Relaxed structures from a DFT study of the reaction Sn (second layer) + Si (top layer) → Sn (top layer) + Si (second layer) (direct exchange between the top two layers; the two bonded atoms swap places directly, with no adatom or vacancy to help) on clean Si(001)-2×1, strained by +1.5% in its plane

They can include metastable forms and reference structures, such as a clean host or a free molecule. Learned potentials proposed many of the starting structures, and made any amorphous part.

A slab (H32Si111Sn), relaxed in r2SCAN+rVV10 with the first 64 atoms held:
144
Lattice="15.6054 0 0 0 15.6054 0 0 0 22.5" pbc="T T F"
H 1.951 0.807 6
H 5.852 0.807 6
H 9.753 0.807 6
H 13.655 0.807 6
H 1.951 3.094 6
H 5.852 3.094 6
H 9.753 3.094 6
H 13.655 3.094 6
H 1.951 4.708 6
H 5.852 4.708 6
H 9.753 4.708 6
H 13.655 4.708 6
H 1.951 6.996 6
H 5.852 6.996 6
H 9.753 6.996 6
H 13.655 6.996 6
H 1.951 8.61 6
H 5.852 8.61 6
H 9.753 8.61 6
H 13.655 8.61 6
H 1.951 10.897 6
H 5.852 10.897 6
H 9.753 10.897 6
H 13.655 10.897 6
H 1.951 12.511 6
H 5.852 12.511 6
H 9.753 12.511 6
H 13.655 12.511 6
H 1.951 14.798 6
H 5.852 14.798 6
H 9.753 14.798 6
H 13.655 14.798 6
Si 1.951 1.951 6.955
Si 5.852 1.951 6.955
Si 9.753 1.951 6.955
Si 13.655 1.951 6.955
Si 1.951 5.852 6.955
Si 5.852 5.852 6.955
Si 9.753 5.852 6.955
Si 13.655 5.852 6.955
Si 1.951 9.753 6.955
Si 5.852 9.753 6.955
Si 9.753 9.753 6.955
Si 13.655 9.753 6.955
Si 1.951 13.655 6.955
Si 5.852 13.655 6.955
Si 9.753 13.655 6.955
Si 13.655 13.655 6.955
Si 0 1.951 8.3
Si 3.901 1.951 8.3
Si 7.803 1.951 8.3
Si 11.704 1.951 8.3
Si 0 5.852 8.3
Si 3.901 5.852 8.3
Si 7.803 5.852 8.3
Si 11.704 5.852 8.3
Si 0 9.753 8.3
Si 3.901 9.753 8.3
Si 7.803 9.753 8.3
Si 11.704 9.753 8.3
Si 0 13.655 8.3
Si 3.901 13.655 8.3
Si 7.803 13.655 8.3
Si 11.704 13.655 8.3
Si 3.922 0.002 9.647
Si 7.741 0.001 9.64
Si 15.548 -0.001 9.635
Si 3.956 3.897 9.635
Si 11.765 3.9 9.641
Si 15.582 3.9 9.643
Si 3.906 7.809 9.638
Si 7.74 7.798 9.647
Si 11.717 7.803 9.644
Si 15.535 7.804 9.636
Si 3.972 11.704 9.641
Si 7.791 11.703 9.647
Si 11.771 11.704 9.638
Si 15.597 11.705 9.642
Si 11.724 15.603 9.641
Si 7.787 3.905 9.652
Si 1.92 0.002 10.88
Si 1.974 3.9 10.875
Si 9.79 3.893 10.892
Si 1.906 7.81 10.876
Si 9.725 7.781 10.891
Si 1.991 11.706 10.88
Si 9.793 11.692 10.882
Si 9.725 15.596 10.874
Si 5.83 0.009 11.097
Si 5.865 3.894 11.084
Si 13.678 3.904 11.094
Si 5.806 7.82 11.081
Si 13.624 7.8 11.09
Si 5.887 11.704 11.098
Si 13.691 11.708 11.082
Si 13.636 15.6 11.078
Si 9.768 1.933 12.187
Si 1.954 1.953 12.188
Si 9.796 5.834 12.205
Si 1.896 5.855 12.172
Si 9.763 9.738 12.189
Si 1.954 9.757 12.189
Si 9.76 13.646 12.188
Si 1.957 13.657 12.187
Si 5.701 5.857 12.436
Si 13.668 1.939 12.473
Si 5.865 1.959 12.509
Si 13.643 5.856 12.501
Si 5.865 9.756 12.507
Si 13.666 9.759 12.473
Si 5.857 13.661 12.49
Si 13.664 13.656 12.481
Si 0.119 1.844 13.713
Si 7.954 1.83 13.725
Si 11.616 2.032 13.705
Si 3.785 2.062 13.722
Si 3.697 5.748 13.699
Si 0.094 5.958 13.719
Si 0.117 9.655 13.714
Si 7.951 9.712 13.732
Si 3.787 9.86 13.724
Si 11.61 9.856 13.699
Si 11.601 13.55 13.711
Si 3.789 13.558 13.717
Si 0.123 13.759 13.713
Si 7.922 13.79 13.723
Si 11.597 5.748 13.752
Sn 7.811 6.021 13.939
Si 2.905 0.006 14.441
Si 0.983 3.902 14.44
Si 2.875 7.816 14.44
Si 1.002 11.706 14.44
Si 8.826 11.765 14.414
Si 10.717 15.596 14.442
Si 10.735 7.83 14.479
Si 8.889 3.799 14.579
Si 0.677 -0.001 15.132
Si 3.208 3.906 15.139
Si 0.652 7.808 15.134
Si 3.229 11.71 15.134
Si 11.05 11.704 15.128
Si 11.141 3.857 15.164
Si 8.489 15.604 15.156
Si 8.574 8.062 15.363

A slab (H32Si111Sn), relaxed in r2SCAN+rVV10 with the first 64 atoms held:
144
Lattice="15.6054 0 0 0 15.6054 0 0 0 22.5" pbc="T T F"
H 1.951 0.807 6
H 5.852 0.807 6
H 9.753 0.807 6
H 13.655 0.807 6
H 1.951 3.094 6
H 5.852 3.094 6
H 9.753 3.094 6
H 13.655 3.094 6
H 1.951 4.708 6
H 5.852 4.708 6
H 9.753 4.708 6
H 13.655 4.708 6
H 1.951 6.996 6
H 5.852 6.996 6
H 9.753 6.996 6
H 13.655 6.996 6
H 1.951 8.61 6
H 5.852 8.61 6
H 9.753 8.61 6
H 13.655 8.61 6
H 1.951 10.897 6
H 5.852 10.897 6
H 9.753 10.897 6
H 13.655 10.897 6
H 1.951 12.511 6
H 5.852 12.511 6
H 9.753 12.511 6
H 13.655 12.511 6
H 1.951 14.798 6
H 5.852 14.798 6
H 9.753 14.798 6
H 13.655 14.798 6
Si 1.951 1.951 6.955
Si 5.852 1.951 6.955
Si 9.753 1.951 6.955
Si 13.655 1.951 6.955
Si 1.951 5.852 6.955
Si 5.852 5.852 6.955
Si 9.753 5.852 6.955
Si 13.655 5.852 6.955
Si 1.951 9.753 6.955
Si 5.852 9.753 6.955
Si 9.753 9.753 6.955
Si 13.655 9.753 6.955
Si 1.951 13.655 6.955
Si 5.852 13.655 6.955
Si 9.753 13.655 6.955
Si 13.655 13.655 6.955
Si 0 1.951 8.3
Si 3.901 1.951 8.3
Si 7.803 1.951 8.3
Si 11.704 1.951 8.3
Si 0 5.852 8.3
Si 3.901 5.852 8.3
Si 7.803 5.852 8.3
Si 11.704 5.852 8.3
Si 0 9.753 8.3
Si 3.901 9.753 8.3
Si 7.803 9.753 8.3
Si 11.704 9.753 8.3
Si 0 13.655 8.3
Si 3.901 13.655 8.3
Si 7.803 13.655 8.3
Si 11.704 13.655 8.3
Si 3.963 0 9.635
Si 7.788 0 9.641
Si 11.773 0 9.634
Si 15.592 0 9.644
Si 3.912 3.899 9.639
Si 7.744 3.904 9.644
Si 11.72 3.902 9.646
Si 15.543 3.9 9.636
Si 3.967 7.803 9.643
Si 7.788 7.803 9.649
Si 11.76 7.803 9.649
Si 15.587 7.803 9.644
Si 3.912 11.706 9.64
Si 7.744 11.702 9.644
Si 11.72 11.703 9.646
Si 15.543 11.705 9.636
Si 1.986 0.001 10.879
Si 9.792 0 10.867
Si 1.915 3.9 10.878
Si 9.725 3.908 10.893
Si 1.983 7.803 10.878
Si 9.778 7.802 10.902
Si 1.915 11.705 10.878
Si 9.725 11.696 10.893
Si 5.876 0 11.08
Si 13.685 0 11.087
Si 5.817 3.895 11.079
Si 13.632 3.898 11.084
Si 5.885 7.803 11.097
Si 13.681 7.803 11.093
Si 5.817 11.71 11.079
Si 13.632 11.707 11.084
Si 9.762 1.944 12.18
Si 1.953 1.951 12.188
Si 1.946 5.852 12.184
Si 9.749 5.851 12.222
Si 1.945 9.754 12.185
Si 9.749 9.753 12.222
Si 1.952 13.655 12.186
Si 9.762 13.661 12.18
Si 5.848 1.945 12.478
Si 13.657 1.95 12.484
Si 5.837 5.837 12.481
Si 13.653 5.843 12.482
Si 5.837 9.768 12.48
Si 13.653 9.762 12.482
Si 5.848 13.661 12.478
Si 13.657 13.656 12.484
Si 3.787 1.848 13.716
Si 11.591 1.851 13.71
Si 7.919 2.019 13.695
Si 0.118 2.052 13.714
Si 7.888 5.632 13.702
Si 0.114 5.748 13.713
Si 3.777 5.953 13.711
Si 11.609 5.974 13.746
Si 11.608 9.633 13.744
Si 3.777 9.654 13.712
Si 0.113 9.858 13.714
Si 7.887 9.971 13.703
Si 0.118 13.554 13.714
Si 7.919 13.585 13.695
Si 3.786 13.76 13.714
Si 11.591 13.756 13.71
Si 1.002 0 14.441
Si 8.815 -0.001 14.42
Si 2.903 3.899 14.441
Si 10.709 3.91 14.428
Si 0.994 7.803 14.438
Si 2.903 11.708 14.44
Si 10.708 11.697 14.426
Sn 8.808 7.801 14.744
Si 3.23 0 15.13
Si 11.041 0.001 15.135
Si 8.478 3.831 15.119
Si 0.676 3.9 15.126
Si 3.224 7.804 15.126
Si 0.676 11.706 15.126
Si 8.478 11.772 15.119
Si 11.381 7.804 15.296

A slab (H32Si111Sn), relaxed in r2SCAN+rVV10 with the first 64 atoms held:
144
Lattice="15.6054 0 0 0 15.6054 0 0 0 22.5" pbc="T T F"
H 1.951 0.807 6
H 5.852 0.807 6
H 9.753 0.807 6
H 13.655 0.807 6
H 1.951 3.094 6
H 5.852 3.094 6
H 9.753 3.094 6
H 13.655 3.094 6
H 1.951 4.708 6
H 5.852 4.708 6
H 9.753 4.708 6
H 13.655 4.708 6
H 1.951 6.996 6
H 5.852 6.996 6
H 9.753 6.996 6
H 13.655 6.996 6
H 1.951 8.61 6
H 5.852 8.61 6
H 9.753 8.61 6
H 13.655 8.61 6
H 1.951 10.897 6
H 5.852 10.897 6
H 9.753 10.897 6
H 13.655 10.897 6
H 1.951 12.511 6
H 5.852 12.511 6
H 9.753 12.511 6
H 13.655 12.511 6
H 1.951 14.798 6
H 5.852 14.798 6
H 9.753 14.798 6
H 13.655 14.798 6
Si 1.951 1.951 6.955
Si 5.852 1.951 6.955
Si 9.753 1.951 6.955
Si 13.655 1.951 6.955
Si 1.951 5.852 6.955
Si 5.852 5.852 6.955
Si 9.753 5.852 6.955
Si 13.655 5.852 6.955
Si 1.951 9.753 6.955
Si 5.852 9.753 6.955
Si 9.753 9.753 6.955
Si 13.655 9.753 6.955
Si 1.951 13.655 6.955
Si 5.852 13.655 6.955
Si 9.753 13.655 6.955
Si 13.655 13.655 6.955
Si 0 1.951 8.3
Si 3.901 1.951 8.3
Si 7.803 1.951 8.3
Si 11.704 1.951 8.3
Si 0 5.852 8.3
Si 3.901 5.852 8.3
Si 7.803 5.852 8.3
Si 11.704 5.852 8.3
Si 0 9.753 8.3
Si 3.901 9.753 8.3
Si 7.803 9.753 8.3
Si 11.704 9.753 8.3
Si 0 13.655 8.3
Si 3.901 13.655 8.3
Si 7.803 13.655 8.3
Si 11.704 13.655 8.3
Si 3.971 0 9.642
Si 7.791 0.001 9.647
Si 11.77 0 9.638
Si 15.597 -0.001 9.641
Si 3.906 3.895 9.638
Si 7.74 3.906 9.648
Si 11.717 3.901 9.644
Si 15.535 3.9 9.636
Si 3.956 7.807 9.635
Si 11.764 7.804 9.641
Si 15.582 7.804 9.642
Si 3.922 11.702 9.647
Si 7.742 11.703 9.64
Si 11.724 11.706 9.64
Si 15.549 11.705 9.635
Si 7.787 7.799 9.652
Si 9.792 0.012 10.883
Si 1.907 3.894 10.876
Si 9.726 3.924 10.891
Si 1.973 7.804 10.875
Si 9.79 7.812 10.892
Si 1.921 11.701 10.879
Si 9.726 11.714 10.875
Si 1.991 15.604 10.88
Si 5.886 -0.001 11.098
Si 5.806 3.884 11.081
Si 13.624 3.904 11.09
Si 5.865 7.81 11.084
Si 13.677 7.8 11.094
Si 5.83 11.695 11.097
Si 13.636 11.709 11.078
Si 13.69 15.602 11.081
Si 1.953 1.947 12.191
Si 9.762 1.968 12.188
Si 1.896 5.849 12.171
Si 9.797 5.872 12.205
Si 1.954 9.751 12.189
Si 9.769 9.771 12.188
Si 1.957 13.652 12.185
Si 9.761 13.664 12.189
Si 5.701 5.847 12.436
Si 5.865 1.948 12.506
Si 13.666 1.945 12.471
Si 13.642 5.849 12.501
Si 5.866 9.744 12.508
Si 13.668 9.765 12.472
Si 5.857 13.648 12.491
Si 13.665 13.654 12.48
Si 3.787 1.845 13.725
Si 11.61 1.853 13.697
Si 0.115 2.046 13.715
Si 7.951 1.989 13.731
Si 0.093 5.748 13.717
Si 3.697 5.956 13.697
Si 3.785 9.644 13.721
Si 11.617 9.674 13.707
Si 0.118 9.86 13.712
Si 7.954 9.868 13.724
Si 0.124 13.548 13.711
Si 7.922 13.518 13.723
Si 3.788 13.75 13.717
Si 11.603 13.76 13.712
Si 11.596 5.96 13.753
Sn 7.811 5.679 13.94
Si 2.878 3.888 14.443
Si 0.981 7.803 14.441
Si 2.9 11.698 14.441
Si 10.72 11.714 14.444
Si 8.823 15.542 14.416
Si 0.998 15.601 14.444
Si 10.734 3.877 14.478
Si 8.887 7.9 14.583
Si 11.048 0.003 15.12
Si 0.653 3.896 15.126
Si 3.206 7.799 15.133
Si 0.673 11.703 15.134
Si 8.491 11.702 15.15
Si 3.226 15.599 15.13
Si 11.14 7.849 15.167
Si 8.575 3.637 15.363

A slab (H32Si111Sn), relaxed in r2SCAN+rVV10 with the first 64 atoms held:
144
Lattice="15.6054 0 0 0 15.6054 0 0 0 22.5" pbc="T T F"
H 1.951 0.807 6
H 5.852 0.807 6
H 9.753 0.807 6
H 13.655 0.807 6
H 1.951 3.094 6
H 5.852 3.094 6
H 9.753 3.094 6
H 13.655 3.094 6
H 1.951 4.708 6
H 5.852 4.708 6
H 9.753 4.708 6
H 13.655 4.708 6
H 1.951 6.996 6
H 5.852 6.996 6
H 9.753 6.996 6
H 13.655 6.996 6
H 1.951 8.61 6
H 5.852 8.61 6
H 9.753 8.61 6
H 13.655 8.61 6
H 1.951 10.897 6
H 5.852 10.897 6
H 9.753 10.897 6
H 13.655 10.897 6
H 1.951 12.511 6
H 5.852 12.511 6
H 9.753 12.511 6
H 13.655 12.511 6
H 1.951 14.798 6
H 5.852 14.798 6
H 9.753 14.798 6
H 13.655 14.798 6
Si 1.951 1.951 6.955
Si 5.852 1.951 6.955
Si 9.753 1.951 6.955
Si 13.655 1.951 6.955
Si 1.951 5.852 6.955
Si 5.852 5.852 6.955
Si 9.753 5.852 6.955
Si 13.655 5.852 6.955
Si 1.951 9.753 6.955
Si 5.852 9.753 6.955
Si 9.753 9.753 6.955
Si 13.655 9.753 6.955
Si 1.951 13.655 6.955
Si 5.852 13.655 6.955
Si 9.753 13.655 6.955
Si 13.655 13.655 6.955
Si 0 1.951 8.3
Si 3.901 1.951 8.3
Si 7.803 1.951 8.3
Si 11.704 1.951 8.3
Si 0 5.852 8.3
Si 3.901 5.852 8.3
Si 7.803 5.852 8.3
Si 11.704 5.852 8.3
Si 0 9.753 8.3
Si 3.901 9.753 8.3
Si 7.803 9.753 8.3
Si 11.704 9.753 8.3
Si 0 13.655 8.3
Si 3.901 13.655 8.3
Si 7.803 13.655 8.3
Si 11.704 13.655 8.3
Si 11.762 0.003 9.645
Si 3.921 3.901 9.644
Si 7.74 3.901 9.642
Si 11.719 3.901 9.646
Si 15.545 3.901 9.634
Si 3.962 7.806 9.633
Si 11.762 7.8 9.645
Si 15.592 7.805 9.64
Si 3.913 11.704 9.643
Si 7.734 11.704 9.637
Si 11.718 11.704 9.643
Si 15.54 11.704 9.638
Si 3.962 15.602 9.633
Si 15.592 15.603 9.64
Si 7.793 0.004 9.653
Si 7.793 7.799 9.653
Si 1.985 -0.002 10.877
Si 9.79 0.023 10.909
Si 1.919 3.901 10.875
Si 9.721 3.901 10.886
Si 1.985 7.804 10.876
Si 9.79 7.78 10.91
Si 1.914 11.704 10.879
Si 9.715 11.704 10.873
Si 5.826 3.901 11.094
Si 13.634 3.901 11.08
Si 5.872 7.811 11.079
Si 13.687 7.809 11.08
Si 5.819 11.704 11.087
Si 13.627 11.704 11.087
Si 5.872 15.598 11.078
Si 13.687 15.6 11.08
Si 1.953 1.951 12.181
Si 9.739 1.983 12.231
Si 9.739 5.819 12.231
Si 1.953 5.852 12.181
Si 1.949 9.753 12.187
Si 9.749 9.755 12.191
Si 1.949 13.655 12.186
Si 9.749 13.654 12.19
Si 5.842 1.933 12.472
Si 13.672 1.945 12.466
Si 5.842 5.869 12.473
Si 13.673 5.858 12.466
Si 5.849 9.756 12.485
Si 13.655 9.755 12.484
Si 5.849 13.652 12.485
Si 13.655 13.653 12.484
Si 3.782 1.845 13.71
Si 11.627 1.866 13.711
Si 7.877 1.995 13.732
Si 0.122 2.053 13.706
Si 0.122 5.749 13.706
Si 7.877 5.805 13.732
Si 11.628 5.937 13.71
Si 3.781 5.959 13.71
Si 3.782 9.652 13.715
Si 11.59 9.657 13.714
Si 0.115 9.855 13.714
Si 7.911 9.88 13.721
Si 7.912 13.527 13.72
Si 0.115 13.552 13.714
Si 3.782 13.757 13.714
Si 11.589 13.753 13.713
Si 0.998 -0.001 14.438
Si 2.904 3.902 14.437
Si 0.999 7.803 14.439
Si 8.792 7.833 14.401
Si 2.9 11.705 14.439
Si 8.793 15.574 14.402
Si 10.848 3.901 14.537
Si 10.705 11.705 14.451
Si 3.225 0.001 15.129
Si 11.023 0.008 15.109
Si 0.671 3.901 15.126
Si 3.227 7.803 15.132
Si 11.021 7.796 15.105
Si 0.673 11.704 15.126
Si 8.473 11.703 15.152
Sn 8.364 3.9 15.575
